Relaxed surfaces of Rb2GeCl4 (Pnma)

Miller indices refer to the conventional cell with roughly a = 8.9 Å, b = 6.8 Å, c = 14.0 Å. A slab's termination, or an adsorbate's site, needn't be the most stable one. Unless it was free, the lattice is the bulk crystal's, which may come from another functional.

A (201) slab (48 Cl, 12 Ge and 24 Rb atoms), relaxed in r2SCAN+rVV10:
84
Lattice="6.7681 0 0 0 29.422 0 0 0 28.183" pbc="T T F"
Cl 1.692 2.649 8.06
Rb 5.076 2.656 8.229
Cl 3.405 10.579 8.387
Cl 6.747 10.579 8.387
Cl 1.692 15.754 8.581
Rb 5.076 15.775 8.674
Ge 1.692 5.123 9.035
Ge 5.076 11.934 9.049
Cl 1.692 26.615 9.039
Rb 1.692 19.236 9.091
Cl 5.076 18.822 9.301
Cl 0.006 22.171 9.3
Cl 3.378 22.171 9.3
Rb 5.076 26.538 9.525
Rb 1.692 0.08 10.281
Cl 5.076 0.365 10.369
Cl 1.692 7.423 10.355
Cl 3.418 4.494 10.452
Cl 6.734 4.494 10.452
Ge 1.692 14.318 10.582
Ge 5.076 21.651 10.72
Rb 5.076 7.57 10.882
Rb 1.692 10.515 11.187
Rb 1.692 24.367 11.243
Cl 5.076 11.157 11.287
Cl 3.407 15.531 11.533
Cl 6.746 15.531 11.533
Cl 5.076 23.892 11.691
Cl 1.692 18.803 12.308
Cl 0.017 27.249 12.447
Cl 3.367 27.249 12.447
Rb 5.076 18.448 12.476
Cl 1.692 2.181 12.817
Rb 5.076 2.663 12.761
Ge 1.692 21.127 13.115
Rb 1.692 5.726 13.208
Cl 1.692 12.967 13.247
Ge 5.076 28.488 13.338
Cl 0.026 8.768 13.603
Cl 3.358 8.768 13.603
Cl 5.076 5.686 13.728
Rb 5.076 13.377 13.712
Rb 1.692 16.045 14.471
Cl 1.692 23.736 14.455
Cl 3.41 20.654 14.58
Cl 6.742 20.654 14.58
Ge 1.692 0.934 14.845
Cl 5.076 16.455 14.936
Rb 5.076 23.696 14.975
Ge 5.076 8.295 15.067
Rb 1.692 26.759 15.422
Cl 5.076 27.241 15.366
Cl 3.401 2.173 15.736
Cl 6.751 2.173 15.736
Rb 1.692 10.974 15.707
Cl 5.076 10.619 15.875
Cl 1.692 5.53 16.492
Cl 0.022 13.891 16.65
Cl 3.362 13.891 16.65
Rb 5.076 5.055 16.94
Cl 1.692 18.265 16.896
Rb 5.076 18.907 16.996
Rb 1.692 21.852 17.301
Ge 1.692 7.771 17.463
Ge 5.076 15.104 17.601
Cl 0.034 24.928 17.731
Cl 3.35 24.928 17.731
Cl 5.076 21.999 17.828
Cl 1.692 29.057 17.814
Rb 5.076 29.342 17.902
Rb 1.692 2.884 18.658
Cl 3.39 7.251 18.883
Cl 6.762 7.251 18.883
Cl 1.692 10.6 18.882
Cl 5.076 2.807 19.144
Rb 5.076 10.186 19.092
Ge 1.692 17.488 19.134
Ge 5.076 24.299 19.148
Rb 1.692 13.647 19.509
Cl 5.076 13.668 19.602
Cl 0.021 18.843 19.796
Cl 3.363 18.843 19.796
Rb 1.692 26.766 19.954
Cl 5.076 26.773 20.123

A (112) slab (48 Cl, 12 Ge and 24 Rb atoms), relaxed in r2SCAN+rVV10 with the first 34 atoms held:
84
Lattice="11.1607 0 0 -2.9521 17.6797 0 0 0 28.9238" pbc="T T F"
Cl 4.418 6.995 12.219
Cl 8.471 15.827 12.23
Rb 8.608 12.283 12.292
Cl 7.895 2.833 12.435
Cl 0.89 11.682 12.424
Rb 0.753 15.225 12.362
Rb 5.356 17.103 12.863
Rb 0.177 2.862 13.05
Ge 4.365 4.984 13.341
Rb 7.533 7.937 13.288
Cl 9.716 5.657 13.637
Cl 2.613 0.669 13.709
Cl 6.188 10.659 14.084
Cl 2.067 9.076 14.272
Ge 4.419 13.113 14.267
Cl 6.444 14.209 14.339
Cl 2.34 5.337 14.381
Cl 5.868 1.216 14.543
Cl -1.188 10.023 14.585
Ge 0.837 11.119 14.657
Cl 3.189 15.156 14.651
Cl -0.932 13.573 14.84
Cl 5.596 5.884 15.214
Cl 9.653 0.896 15.287
Ge 3.843 1.569 15.583
Rb -2.277 16.295 15.636
Rb 8.032 3.691 15.874
Rb -0.099 7.13 16.06
Cl 0.314 3.719 16.489
Cl 4.367 12.55 16.5
Rb 4.504 9.007 16.562
Rb 7.809 11.949 16.632
Cl 7.946 8.406 16.693
Cl 0.838 17.237 16.704
Cl 8.822 10.095 7.84
Cl 4.856 14.872 7.937
Rb 1.623 15.545 8.376
Rb 0.659 2.588 8.757
Rb 4.333 6.326 9.069
Ge 8.689 8.206 9.092
Rb 0.45 11.17 9.191
Cl 6.597 4.011 9.487
Cl 2.309 8.662 9.454
Cl -0.846 14.022 9.777
Cl -0.69 17.597 9.789
Cl 6.543 8.559 9.935
Cl 6.249 12.417 9.983
Ge -2.696 16.257 9.958
Cl 9.928 4.657 10.239
Ge 5.064 14.413 10.171
Cl 2.978 13.283 10.298
Cl 10.105 0.617 10.397
Cl 2.498 4.168 10.759
Cl 3.013 16.865 10.769
Cl -1.475 9.149 11.014
Ge 7.877 4.86 11.313
Rb 4.766 1.93 11.362
Rb 4.068 10.395 11.585
Rb 0.926 6.983 11.791
Rb 4.331 17.249 17.132
Rb 1.188 13.838 17.339
Ge 0.332 1.692 17.611
Rb 3.442 4.623 17.562
Cl 6.732 15.084 17.909
Cl 5.711 2.385 18.165
Cl 2.243 7.367 18.155
Cl 9.264 5.935 18.527
Cl 2.278 10.949 18.626
Cl 9.441 1.896 18.685
Ge 0.193 9.819 18.753
Cl -0.992 11.816 18.94
Ge 7.953 7.975 18.966
Cl -1.286 15.673 18.989
Cl 5.947 6.635 19.135
Cl 6.102 10.211 19.147
Cl 1.612 2.542 19.437
Cl 2.948 15.57 19.47
Rb 4.806 13.063 19.733
Ge 7.729 16.027 19.832
Rb 3.875 0.226 19.855
Rb 7.549 3.964 20.167
Rb 3.634 8.687 20.547
Cl 0.401 9.36 20.987
Cl 7.595 14.138 21.084

A (111) slab (48 Cl, 12 Ge and 24 Rb atoms), relaxed in r2SCAN+rVV10:
84
Lattice="11.1607 0 0 4.1043 15.0229 0 0 0 31.0126" pbc="T T F"
Cl 9.173 6.115 8.4
Cl 10.21 2.128 8.633
Cl 12.031 9.154 8.623
Rb 8.739 9.358 8.617
Rb 3.865 7.979 8.679
Rb 11.951 4.882 9.369
Cl 6.561 12.284 9.548
Cl 2.657 1.951 9.574
Ge 8.362 2.925 9.635
Cl 4.355 4.946 9.676
Cl 14.477 13.493 9.757
Ge 4.414 11.475 9.89
Cl 10.162 11.705 10.445
Rb 8.832 14.592 10.354
Cl 6.163 8.819 10.536
Cl 7.83 0.962 10.801
Rb 7.329 6.013 10.908
Ge 12.002 9.546 10.922
Ge 4.14 3.164 11.2
Cl 2.103 7.451 11.32
Cl 10.063 8.384 11.397
Cl 9.586 3.793 11.567
Rb 11.386 0.994 11.685
Cl 4.448 11.499 12.214
Cl 2.22 3.895 12.283
Rb 12.444 12.873 12.385
Rb 7.753 10.825 12.593
Cl 6.787 14.23 12.99
Cl 5.51 4.598 13.104
Rb 11.045 6.023 13.529
Rb 4.542 7.937 13.464
Cl 5.925 0.037 13.585
Cl 7.968 7.458 13.801
Rb 7.903 2.734 14.352
Cl 13.765 14.948 14.375
Ge 3.898 0.611 14.535
Cl 13.505 10.43 14.63
Cl 10.27 11.463 14.704
Cl 11.406 2.949 14.847
Ge 11.474 9.389 14.901
Cl 6.128 9.996 15.444
Rb 4.764 12.83 15.433
Rb 3.445 4.12 15.58
Cl 2.081 6.955 15.569
Ge 7.896 7.561 16.111
Cl 7.964 14.002 16.165
Cl 9.099 5.488 16.309
Cl 5.864 6.521 16.382
Ge 11.367 1.317 16.477
Cl 5.604 2.003 16.638
Rb 11.467 14.217 16.66
Cl 11.401 9.493 17.211
Cl 9.34 1.89 17.428
Rb 3.667 9.013 17.549
Rb 8.324 10.928 17.484
Cl 13.859 12.353 17.909
Cl 1.421 2.721 18.023
Rb 11.616 6.126 18.42
Rb 6.926 4.078 18.628
Cl 5.988 13.056 18.729
Cl 3.76 5.452 18.799
Rb 3.878 0.934 19.327
Cl 9.784 13.158 19.445
Cl 9.306 8.567 19.615
Cl 6.106 9.499 19.693
Ge 4.069 13.787 19.812
Ge 7.367 7.405 20.09
Rb 12.041 10.938 20.105
Cl 7.435 0.966 20.212
Cl 13.206 8.131 20.477
Cl 9.207 5.246 20.568
Rb 10.537 2.359 20.659
Ge 3.794 5.475 21.122
Cl 4.892 3.458 21.256
Cl 3.854 12.005 21.337
Ge 11.008 14.026 21.378
Cl 5.552 15 21.438
Cl 1.648 4.667 21.465
Rb 7.419 12.068 21.644
Rb 4.343 8.971 22.333
Rb 10.63 7.593 22.396
Cl 7.338 7.796 22.39
Cl 9.159 14.823 22.38
Cl 10.196 10.836 22.612
